Relaxed structures from a DFT study of Rh(acac)2 adsorbed on Rh(111)

They can include metastable forms and reference structures, such as a clean host or a free molecule. Learned potentials proposed many of the starting structures, and made any amorphous part.

A slab (C10H14O4Rh101), relaxed in rev-vdW-DF2 with the first 50 atoms held:
129
Lattice="13.4753 0 0 -6.7377 11.67 0 0 0 25" pbc="T T F"
Rh 0 1.556 6
Rh 2.695 1.556 6
Rh 5.39 1.556 6
Rh 8.085 1.556 6
Rh 10.78 1.556 6
Rh -1.347 3.89 6
Rh 1.348 3.89 6
Rh 4.043 3.89 6
Rh 6.738 3.89 6
Rh 9.433 3.89 6
Rh -2.695 6.224 6
Rh 0 6.224 6
Rh 2.695 6.224 6
Rh 5.39 6.224 6
Rh 8.085 6.224 6
Rh -4.043 8.558 6
Rh -1.347 8.558 6
Rh 1.348 8.558 6
Rh 4.043 8.558 6
Rh 6.738 8.558 6
Rh -5.39 10.892 6
Rh -2.695 10.892 6
Rh 0 10.892 6
Rh 2.695 10.892 6
Rh 5.39 10.892 6
Rh 1.348 0.778 8.2
Rh 4.043 0.778 8.2
Rh 6.738 0.778 8.2
Rh 9.433 0.778 8.2
Rh 12.128 0.778 8.2
Rh 0 3.112 8.2
Rh 2.695 3.112 8.2
Rh 5.39 3.112 8.2
Rh 8.085 3.112 8.2
Rh 10.78 3.112 8.2
Rh -1.347 5.446 8.2
Rh 1.348 5.446 8.2
Rh 4.043 5.446 8.2
Rh 6.738 5.446 8.2
Rh 9.433 5.446 8.2
Rh -2.695 7.78 8.2
Rh 0 7.78 8.2
Rh 2.695 7.78 8.2
Rh 5.39 7.78 8.2
Rh 8.085 7.78 8.2
Rh -4.043 10.114 8.2
Rh -1.347 10.114 8.2
Rh 1.348 10.114 8.2
Rh 4.043 10.114 8.2
Rh 6.738 10.114 8.2
Rh 9.42 2.342 10.345
Rh 5.395 -0.001 10.358
Rh 1.32 2.317 10.386
Rh 4.035 2.333 10.356
Rh 6.742 2.329 10.365
Rh 12.109 2.31 10.366
Rh -2.697 4.675 10.378
Rh -0.014 4.662 10.363
Rh 2.685 4.666 10.352
Rh 5.387 4.673 10.354
Rh 8.096 4.664 10.372
Rh -4.018 6.989 10.392
Rh -1.356 6.998 10.379
Rh 1.338 6.999 10.369
Rh 4.038 7.016 10.358
Rh 6.74 7.004 10.355
Rh -2.692 9.331 10.356
Rh 0.003 9.331 10.362
Rh 2.697 9.343 10.363
Rh 8.087 9.329 10.357
Rh 5.389 9.354 10.382
Rh -4.047 11.666 10.358
Rh 1.358 11.662 10.375
Rh 4.039 11.658 10.363
Rh 6.726 11.66 10.382
Rh 2.706 1.559 12.525
Rh 5.379 1.556 12.525
Rh 8.04 1.581 12.524
Rh 10.731 1.585 12.465
Rh -1.314 3.876 12.483
Rh 1.373 3.9 12.521
Rh 4.042 3.896 12.526
Rh 6.703 3.898 12.523
Rh 0.014 6.226 12.54
Rh 2.697 6.226 12.527
Rh 5.377 6.227 12.526
Rh 8.049 6.245 12.515
Rh 4.039 8.543 12.528
Rh -4.027 8.572 12.528
Rh -1.347 8.57 12.531
Rh 1.354 8.572 12.538
Rh 6.741 8.552 12.521
Rh -5.35 10.875 12.516
Rh -2.68 10.897 12.532
Rh -0.006 10.883 12.53
Rh 0.023 1.559 12.594
Rh 9.397 3.927 12.575
Rh 2.708 10.91 12.665
Rh 5.421 10.881 12.713
Rh -2.693 6.215 12.797
O 9.958 1.364 14.444
C 3.269 11.654 14.618
O -0.592 1.336 14.713
O 9.922 4.154 14.733
C 4.605 11.043 14.729
C 12.635 0.003 14.784
Rh 11.422 2.786 14.772
C 10.136 5.491 14.803
H 8.014 5.944 14.908
C -2.025 6.083 14.911
H -5.476 11.204 15.019
H -2.018 7.137 15.207
H 4.581 10.038 15.164
C -0.815 5.385 15.292
H 1.236 11.585 15.347
O -0.7 4.114 15.389
C 8.962 6.22 15.412
H 9.091 7.309 15.366
H 6.893 9.849 15.42
H 0.349 7.204 15.464
C 7.025 10.938 15.47
H 1.284 5.682 15.641
H 2.17 10.09 15.64
C 2.225 11.188 15.614
C 0.331 6.18 15.86
H 8.865 5.904 16.467
H -6.416 11.259 16.527
H 2.492 11.56 16.621
H 0.213 6.225 16.958

A slab (C10H14O4Rh101), relaxed in rev-vdW-DF2 with the first 50 atoms held:
129
Lattice="13.4753 0 0 -6.7377 11.67 0 0 0 25" pbc="T T F"
Rh 0 1.556 6
Rh 2.695 1.556 6
Rh 5.39 1.556 6
Rh 8.085 1.556 6
Rh 10.78 1.556 6
Rh -1.347 3.89 6
Rh 1.348 3.89 6
Rh 4.043 3.89 6
Rh 6.738 3.89 6
Rh 9.433 3.89 6
Rh -2.695 6.224 6
Rh 0 6.224 6
Rh 2.695 6.224 6
Rh 5.39 6.224 6
Rh 8.085 6.224 6
Rh -4.043 8.558 6
Rh -1.347 8.558 6
Rh 1.348 8.558 6
Rh 4.043 8.558 6
Rh 6.738 8.558 6
Rh -5.39 10.892 6
Rh -2.695 10.892 6
Rh 0 10.892 6
Rh 2.695 10.892 6
Rh 5.39 10.892 6
Rh 1.348 0.778 8.2
Rh 4.043 0.778 8.2
Rh 6.738 0.778 8.2
Rh 9.433 0.778 8.2
Rh 12.128 0.778 8.2
Rh 0 3.112 8.2
Rh 2.695 3.112 8.2
Rh 5.39 3.112 8.2
Rh 8.085 3.112 8.2
Rh 10.78 3.112 8.2
Rh -1.347 5.446 8.2
Rh 1.348 5.446 8.2
Rh 4.043 5.446 8.2
Rh 6.738 5.446 8.2
Rh 9.433 5.446 8.2
Rh -2.695 7.78 8.2
Rh 0 7.78 8.2
Rh 2.695 7.78 8.2
Rh 5.39 7.78 8.2
Rh 8.085 7.78 8.2
Rh -4.043 10.114 8.2
Rh -1.347 10.114 8.2
Rh 1.348 10.114 8.2
Rh 4.043 10.114 8.2
Rh 6.738 10.114 8.2
Rh 8.083 0.003 10.35
Rh -0.005 9.327 10.349
Rh 2.686 9.327 10.35
Rh 5.387 9.331 10.348
Rh 8.084 9.334 10.35
Rh 4.041 11.668 10.35
Rh 2.697 0.001 10.355
Rh 5.394 0.005 10.356
Rh -1.348 2.343 10.361
Rh 1.348 2.337 10.356
Rh 4.049 2.338 10.357
Rh 9.429 2.341 10.359
Rh 6.737 2.357 10.389
Rh -0.005 4.674 10.384
Rh 2.702 4.669 10.357
Rh 5.409 4.66 10.377
Rh 8.085 4.679 10.398
Rh 10.769 4.664 10.372
Rh -4.041 7.005 10.362
Rh -1.353 6.985 10.392
Rh 1.328 6.99 10.379
Rh 4.044 6.994 10.357
Rh 6.758 6.987 10.384
Rh -2.694 9.333 10.356
Rh 6.737 11.668 10.352
Rh 0.008 1.538 12.517
Rh 2.699 1.55 12.527
Rh 5.376 1.548 12.531
Rh 8.08 1.502 12.504
Rh 10.796 1.518 12.514
Rh 9.456 3.829 12.543
Rh -1.337 3.855 12.542
Rh 1.378 3.874 12.515
Rh 4.048 3.872 12.532
Rh -2.71 6.225 12.518
Rh 2.697 6.222 12.521
Rh 5.345 6.23 12.508
Rh -4.044 8.596 12.514
Rh -1.356 8.574 12.518
Rh 1.351 8.564 12.522
Rh 4.033 8.563 12.517
Rh 6.722 8.605 12.509
Rh -5.388 10.903 12.526
Rh -2.691 10.899 12.529
Rh -0.003 10.882 12.521
Rh 2.696 10.875 12.523
Rh 5.385 10.89 12.523
Rh -0.005 6.226 12.696
Rh 8.042 6.316 12.695
Rh 6.779 3.875 12.777
O 9.185 3.676 14.656
C 7.842 3.544 14.802
C 6.941 4.652 14.806
C 7.327 6.07 14.776
Rh 10.255 5.405 14.935
C -0.056 6.188 14.942
O 8.587 6.499 14.897
H 7.98 1.397 15.033
O -1.554 4.301 15.144
H 0.99 6.441 15.148
H 5.303 6.832 15.058
H 6.59 8.079 15.116
H 1.697 4.126 15.169
C -0.368 4.794 15.151
H 5.958 4.467 15.253
C -0.987 7.227 15.337
H 0.526 8.776 15.346
H 0.47 2.821 15.363
C 6.336 7.041 15.379
H 6.389 2.086 15.482
C 7.472 2.261 15.499
O -2.242 7.065 15.461
C 0.72 3.862 15.605
H -1.154 9.353 15.618
C -0.439 8.543 15.818
H 7.822 2.321 16.546
H 6.391 6.941 16.479
H 0.802 3.956 16.704
H -0.29 8.474 16.91

A slab (C10H14O4Rh101), relaxed in rev-vdW-DF2 with the first 50 atoms held:
129
Lattice="13.4753 0 0 -6.7377 11.67 0 0 0 25" pbc="T T F"
Rh 0 1.556 6
Rh 2.695 1.556 6
Rh 5.39 1.556 6
Rh 8.085 1.556 6
Rh 10.78 1.556 6
Rh -1.347 3.89 6
Rh 1.348 3.89 6
Rh 4.043 3.89 6
Rh 6.738 3.89 6
Rh 9.433 3.89 6
Rh -2.695 6.224 6
Rh 0 6.224 6
Rh 2.695 6.224 6
Rh 5.39 6.224 6
Rh 8.085 6.224 6
Rh -4.043 8.558 6
Rh -1.347 8.558 6
Rh 1.348 8.558 6
Rh 4.043 8.558 6
Rh 6.738 8.558 6
Rh -5.39 10.892 6
Rh -2.695 10.892 6
Rh 0 10.892 6
Rh 2.695 10.892 6
Rh 5.39 10.892 6
Rh 1.348 0.778 8.2
Rh 4.043 0.778 8.2
Rh 6.738 0.778 8.2
Rh 9.433 0.778 8.2
Rh 12.128 0.778 8.2
Rh 0 3.112 8.2
Rh 2.695 3.112 8.2
Rh 5.39 3.112 8.2
Rh 8.085 3.112 8.2
Rh 10.78 3.112 8.2
Rh -1.347 5.446 8.2
Rh 1.348 5.446 8.2
Rh 4.043 5.446 8.2
Rh 6.738 5.446 8.2
Rh 9.433 5.446 8.2
Rh -2.695 7.78 8.2
Rh 0 7.78 8.2
Rh 2.695 7.78 8.2
Rh 5.39 7.78 8.2
Rh 8.085 7.78 8.2
Rh -4.043 10.114 8.2
Rh -1.347 10.114 8.2
Rh 1.348 10.114 8.2
Rh 4.043 10.114 8.2
Rh 6.738 10.114 8.2
Rh 2.683 0.008 10.345
Rh 10.773 -0.001 10.356
Rh -1.351 2.338 10.354
Rh 1.358 2.33 10.371
Rh 4.04 2.341 10.378
Rh 6.724 2.328 10.363
Rh 9.423 2.332 10.352
Rh -2.7 4.682 10.358
Rh 0.002 4.67 10.355
Rh 2.719 4.655 10.392
Rh 5.381 4.664 10.379
Rh 8.075 4.665 10.369
Rh -4.041 7.009 10.363
Rh -1.349 7.02 10.382
Rh 1.349 6.995 10.357
Rh 4.045 6.997 10.357
Rh 6.74 6.997 10.362
Rh -5.38 9.328 10.375
Rh -2.698 9.324 10.363
Rh -0.012 9.326 10.382
Rh 2.691 9.332 10.358
Rh 5.395 9.335 10.358
Rh -1.367 11.646 10.366
Rh -6.734 11.665 10.365
Rh 1.32 11.654 10.386
Rh 5.424 1.542 12.483
Rh -0.035 1.564 12.523
Rh 8.111 1.567 12.521
Rh 10.779 1.562 12.526
Rh -1.361 3.893 12.526
Rh 1.311 3.911 12.515
Rh 6.751 3.892 12.54
Rh 9.434 3.892 12.527
Rh -2.699 6.209 12.528
Rh 0.003 6.218 12.521
Rh 2.71 6.238 12.528
Rh 5.391 6.236 12.532
Rh 8.091 6.238 12.538
Rh 1.387 8.542 12.516
Rh 6.732 8.548 12.53
Rh 4.057 8.563 12.532
Rh -5.436 10.916 12.524
Rh -2.744 10.92 12.465
Rh 2.706 10.895 12.525
Rh 5.379 10.892 12.525
Rh 2.658 1.593 12.574
Rh 0.023 10.896 12.594
Rh -1.316 8.547 12.714
Rh -4.03 8.576 12.666
Rh 4.043 3.881 12.798
O -3.52 10.699 14.443
C -3.469 9.319 14.618
O 3.175 1.816 14.733
C -2.132 8.71 14.729
O -0.594 10.676 14.712
Rh 4.68 0.453 14.772
C 3.385 3.153 14.803
C -0.841 9.343 14.785
H 1.262 3.602 14.896
C 4.697 3.749 14.914
H 1.262 8.881 15.023
H 4.699 4.803 15.213
H -2.153 7.706 15.165
C 5.909 3.056 15.294
O 6.027 1.784 15.391
C 2.207 3.879 15.405
H 2.333 4.969 15.361
H 0.159 7.522 15.421
H 7.974 9.25 15.354
H 7.066 4.879 15.472
C 0.288 8.611 15.472
H 8.008 3.359 15.638
H 8.911 7.756 15.645
C -4.51 8.853 15.617
C 7.053 3.852 15.863
H 2.104 3.563 16.46
H 0.319 8.93 16.53
H -4.24 9.225 16.624
H 6.939 3.89 16.962
